Relaxed structures: P63/mmc Zr2InN(0001) on R-3m B6P(0001)

3 cells of Zr2InN(0001) on 1 of B6P(0001), with [01-10] along [11-20]; the film is strained by +5.0% and +5.0% in the plane and −3.5% along its normal. The learned potential PET-MAD placed the film on the substrate, for up to three pairs of terminations. DFT then relaxed up to 6 Å on each side of the interface, with the rest of the substrate held and the rest of the film rigid, and the same atoms of each slab alone.

The interface (60 B, 6 In, 6 N, 10 P and 12 Zr atoms), relaxed in r2SCAN+rVV10:
94
Lattice="5.9723 0 0 -2.9861 5.1722 0 0 0 46.08" pbc="T T F"
B 0 0.937 6.965
B -2.175 4.709 6.957
B 2.179 4.708 6.962
P 2.985 1.721 7.117
B 1.473 0.852 7.859
B 4.499 0.851 7.861
B 2.989 3.469 7.854
B -0.001 1.648 8.521
B -1.56 4.348 8.514
B 1.56 4.348 8.516
P 0 3.45 9.066
B 0.932 0.535 9.554
B 5.039 0.537 9.555
B 2.987 4.093 9.551
B 2.04 1.177 10.718
B 3.93 1.177 10.718
B 2.985 2.813 10.716
P 0 3.447 11.293
B 2.986 0.114 11.765
B 1.591 2.529 11.765
B 4.381 2.529 11.765
B 1.591 0.919 12.437
B 4.381 0.919 12.437
B 2.986 3.335 12.437
P 0 0 12.951
B 2.986 0.641 13.489
B 2.049 2.265 13.489
B 3.924 2.265 13.489
B -0.938 2.907 14.651
B 0.938 2.907 14.651
B 0 4.531 14.651
P 0 0 15.189
B 0 1.837 15.703
B -1.395 4.253 15.703
B 1.395 4.253 15.703
B -1.395 2.643 16.375
B 1.395 2.643 16.375
B 0 5.059 16.375
P 2.986 1.724 16.889
B 0 2.365 17.427
B -0.937 3.989 17.427
B 0.937 3.989 17.427
B 0 1.083 18.589
B -2.049 4.631 18.589
B 2.049 4.631 18.589
P 2.986 1.724 19.127
B 1.395 0.805 19.64
B 4.577 0.805 19.64
B 2.986 3.562 19.64
B 0 1.611 20.313
B -1.591 4.367 20.313
B 1.591 4.367 20.313
P -0.005 3.452 20.82
B 0.945 0.535 21.359
B 5.045 0.533 21.383
B 2.996 4.083 21.356
B 2.063 1.168 22.517
B 3.01 2.799 22.51
B 3.93 1.175 22.562
P -0.014 3.459 23.06
B 1.58 2.544 23.508
B 2.972 0.111 23.628
B 4.383 2.538 23.614
B 1.542 0.934 24.21
B 2.968 3.379 24.193
B 4.365 0.929 24.326
P 0.003 0.002 24.833
B 2.004 2.315 25.139
B 3.812 2.304 25.338
B 2.896 0.747 25.353
Zr -1.107 4.078 27.141
Zr 4.729 0.661 27.173
Zr 1.924 2.255 27.376
N 0.865 0.575 28.387
N 0.862 4.049 28.359
N 3.85 2.314 28.531
Zr 2.864 0.532 29.63
Zr -0.169 2.322 29.553
Zr 2.865 4.079 29.551
In 4.842 0.588 31.986
In 1.856 2.312 31.986
In -1.13 4.036 31.986
Zr 2.849 0.586 34.395
Zr -0.137 2.31 34.395
Zr 2.849 4.034 34.395
N 0.859 0.587 35.578
N 3.845 2.311 35.578
N 0.859 4.035 35.578
Zr 4.839 0.585 36.736
Zr 1.852 2.309 36.736
Zr -1.134 4.033 36.736
In 2.856 0.57 39.17
In -0.13 2.294 39.17
In 2.856 4.018 39.17

The strained slab of P63/mmc Zr2InN(0001) alone (6 In, 6 N and 12 Zr atoms), relaxed in r2SCAN+rVV10:
24
Lattice="5.9723 0 0 -2.9861 5.1722 0 0 0 25.6" pbc="T T F"
Zr 4.846 0.596 6.849
Zr 1.86 2.32 6.849
Zr -1.126 4.044 6.849
N 0.862 0.593 8.019
N 3.849 2.317 8.019
N 0.862 4.042 8.019
Zr 2.851 0.591 9.177
Zr -0.135 2.315 9.177
Zr 2.851 4.039 9.177
In 4.845 0.598 11.595
In 1.859 2.322 11.595
In -1.127 4.046 11.595
Zr 2.852 0.595 14.003
Zr -0.134 2.319 14.003
Zr 2.852 4.043 14.003
N 0.862 0.597 15.187
N 3.848 2.321 15.187
N 0.862 4.045 15.187
Zr 4.842 0.594 16.344
Zr 1.855 2.318 16.344
Zr -1.131 4.042 16.344
In 2.859 0.58 18.779
In -0.127 2.304 18.779
In 2.859 4.028 18.779
